Relaxed surfaces of BiSc6Se4 (Cmcm)

Miller indices refer to the conventional cell with roughly a = 3.9 Å, b = 12.6 Å, c = 19.6 Å. A slab's termination, or an adsorbate's site, needn't be the most stable one. Unless it was free, the lattice is the bulk crystal's, which may come from another functional.

A (130) slab (8 Bi, 48 Sc and 32 Se atoms), relaxed in r2SCAN with the first 32 atoms held:
88
Lattice="8.5868 0 0 0 19.5029 0 0 0 26.1965" pbc="T T F"
Sc 8.447 1.866 11.114
Sc 8.447 7.886 11.114
Se 5.954 0.755 11.456
Se 5.954 8.996 11.456
Sc 3.327 0 11.672
Sc 3.327 9.751 11.672
Se 0.699 10.506 11.888
Se 0.699 18.748 11.888
Sc 6.794 11.617 12.229
Sc 6.794 17.637 12.229
Se 4.141 12.154 12.422
Se 4.141 17.101 12.422
Sc 1.577 12.937 12.698
Sc 1.577 16.317 12.698
Sc 4.716 14.627 12.952
Bi 7.674 14.627 13.041
Bi 4.936 4.876 13.156
Sc 7.894 4.876 13.244
Sc 2.446 3.186 13.499
Sc 2.446 6.566 13.499
Se 8.47 2.402 13.774
Se 8.47 7.349 13.774
Sc 5.816 1.866 13.967
Sc 5.816 7.886 13.967
Se 3.324 0.755 14.308
Se 3.324 8.996 14.308
Sc 0.697 0 14.525
Sc 0.697 9.751 14.525
Se 6.656 10.506 14.741
Se 6.656 18.748 14.741
Sc 4.164 11.617 15.082
Sc 4.164 17.637 15.082
Bi 1.495 4.876 7.15
Se 5.081 2.351 7.805
Sc 4.336 4.876 7.85
Se 5.081 7.4 7.805
Sc 7.652 3.222 8.05
Sc 7.652 6.53 8.05
Se 8.559 0.743 8.411
Se 8.559 9.009 8.411
Sc 2.481 1.859 8.494
Sc 2.481 7.892 8.494
Se 3.316 10.561 8.925
Se 3.316 18.693 8.925
Sc 5.941 0.116 8.973
Sc 5.941 9.636 8.973
Se 6.753 12.183 9.364
Se 6.753 17.072 9.364
Sc 0.769 11.425 9.489
Sc 0.769 17.829 9.489
Bi 1.699 14.627 9.838
Sc 4.22 12.934 9.935
Sc 4.22 16.321 9.935
Sc 2.032 4.876 10.191
Sc 7.235 14.627 10.192
Bi 7.626 4.876 10.418
Sc 5.061 3.186 10.557
Sc 5.061 6.565 10.557
Se 2.507 2.425 11.01
Se 2.507 7.326 11.01
Se 1.517 12.176 15.187
Se 1.517 17.078 15.187
Sc 7.549 12.938 15.639
Sc 7.549 16.317 15.639
Bi 4.985 14.627 15.779
Sc 5.376 4.876 16.004
Sc 1.991 14.627 16.006
Sc 8.391 3.182 16.262
Sc 8.391 6.569 16.262
Bi 2.325 4.876 16.359
Sc 3.254 1.674 16.708
Sc 3.254 8.078 16.708
Se 5.857 2.431 16.832
Se 5.857 7.32 16.832
Sc 6.669 9.867 17.223
Sc 6.669 19.387 17.223
Se 0.708 0.81 17.272
Se 0.708 8.942 17.272
Sc 1.542 11.611 17.702
Sc 1.542 17.643 17.702
Se 4.051 10.494 17.785
Se 4.051 18.76 17.785
Sc 4.958 12.973 18.147
Sc 4.958 16.281 18.147
Sc 8.274 14.627 18.347
Se 7.529 12.103 18.392
Se 7.529 17.152 18.392
Bi 2.529 14.627 19.046
